Relaxed structures from a DFT study of O3 adsorbed on Cu(111)

They can include metastable forms and reference structures, such as a clean host or a free molecule. Learned potentials proposed many of the starting structures, and made any amorphous part.

A slab (Cu64O3), relaxed in rev-vdW-DF2 with the first 32 atoms held:
67
Lattice="10.2041 0 0 -5.102 8.837 0 0 0 22.5" pbc="T T F"
Cu 1.276 0.736 6
Cu 3.826 0.736 6
Cu 6.378 0.736 6
Cu 8.929 0.736 6
Cu 0 2.946 6
Cu 2.551 2.946 6
Cu 5.102 2.946 6
Cu 7.653 2.946 6
Cu -1.276 5.155 6
Cu 1.275 5.155 6
Cu 3.826 5.155 6
Cu 6.378 5.155 6
Cu -2.551 7.364 6
Cu 0 7.364 6
Cu 2.551 7.364 6
Cu 5.102 7.364 6
Cu 0 0 8.083
Cu 2.551 0 8.083
Cu 5.102 0 8.083
Cu 7.653 0 8.083
Cu -1.276 2.209 8.083
Cu 1.275 2.209 8.083
Cu 3.826 2.209 8.083
Cu 6.378 2.209 8.083
Cu -2.551 4.418 8.083
Cu 0 4.418 8.083
Cu 2.551 4.418 8.083
Cu 5.102 4.418 8.083
Cu -3.827 6.628 8.083
Cu -1.276 6.628 8.083
Cu 1.276 6.628 8.083
Cu 3.826 6.628 8.083
Cu -0.02 1.481 10.145
Cu 5.076 1.49 10.132
Cu 7.626 1.5 10.129
Cu -1.3 3.709 10.135
Cu 6.356 3.71 10.131
Cu -0.023 5.897 10.14
Cu 2.522 5.894 10.147
Cu 5.072 5.895 10.142
Cu 1.249 8.113 10.138
Cu 3.797 8.113 10.14
Cu 2.517 1.475 10.179
Cu 1.272 3.672 10.181
Cu 3.783 3.671 10.181
Cu -2.575 5.945 10.187
Cu -3.85 8.105 10.168
Cu -1.309 8.124 10.171
Cu 1.091 0.746 12.197
Cu 6.382 0.75 12.181
Cu 8.838 0.749 12.185
Cu 3.912 0.751 12.181
Cu -0.074 2.979 12.196
Cu 5.133 3.003 12.176
Cu 7.626 2.979 12.2
Cu 3.774 5.143 12.21
Cu -1.31 5.186 12.214
Cu 1.238 5.15 12.216
Cu 6.345 5.187 12.206
Cu 4.994 7.324 12.178
Cu -0.008 7.355 12.187
Cu 2.501 7.359 12.209
Cu 2.483 2.926 12.339
Cu -2.576 7.394 12.336
O 3.277 1.67 13.795
O -3.317 8.681 13.799
O 2.528 0.757 14.623

A slab (Cu64O3), relaxed in rev-vdW-DF2 with the first 32 atoms held:
67
Lattice="10.2041 0 0 -5.102 8.837 0 0 0 22.5" pbc="T T F"
Cu 1.276 0.736 6
Cu 3.826 0.736 6
Cu 6.378 0.736 6
Cu 8.929 0.736 6
Cu 0 2.946 6
Cu 2.551 2.946 6
Cu 5.102 2.946 6
Cu 7.653 2.946 6
Cu -1.276 5.155 6
Cu 1.275 5.155 6
Cu 3.826 5.155 6
Cu 6.378 5.155 6
Cu -2.551 7.364 6
Cu 0 7.364 6
Cu 2.551 7.364 6
Cu 5.102 7.364 6
Cu 0 0 8.083
Cu 2.551 0 8.083
Cu 5.102 0 8.083
Cu 7.653 0 8.083
Cu -1.276 2.209 8.083
Cu 1.275 2.209 8.083
Cu 3.826 2.209 8.083
Cu 6.378 2.209 8.083
Cu -2.551 4.418 8.083
Cu 0 4.418 8.083
Cu 2.551 4.418 8.083
Cu 5.102 4.418 8.083
Cu -3.827 6.628 8.083
Cu -1.276 6.628 8.083
Cu 1.276 6.628 8.083
Cu 3.826 6.628 8.083
Cu -0.017 1.498 10.146
Cu 5.085 1.486 10.136
Cu -2.551 5.905 10.142
Cu -3.845 8.111 10.117
Cu -1.298 8.116 10.127
Cu 1.261 8.109 10.133
Cu 3.809 8.106 10.127
Cu 2.531 1.508 10.166
Cu 7.639 1.5 10.159
Cu -1.291 3.702 10.174
Cu 1.241 3.693 10.203
Cu 3.802 3.698 10.154
Cu 6.388 3.691 10.172
Cu -0.006 5.892 10.184
Cu 2.525 5.887 10.167
Cu 5.065 5.893 10.158
Cu 1.253 0.721 12.182
Cu 3.808 0.749 12.192
Cu 6.347 0.747 12.198
Cu 8.906 0.689 12.167
Cu -0.03 2.882 12.245
Cu 5.107 2.942 12.17
Cu 6.351 5.2 12.175
Cu -1.329 5.294 12.232
Cu -2.59 7.426 12.189
Cu -0.027 7.442 12.181
Cu 2.524 7.416 12.176
Cu 5.09 7.391 12.18
Cu 2.524 2.879 12.291
Cu 7.603 2.928 12.298
Cu 1.193 5.242 12.32
Cu 3.876 5.215 12.289
O 2.543 4.428 13.353
O -1.268 3.186 13.76
O -1.116 4.605 13.983
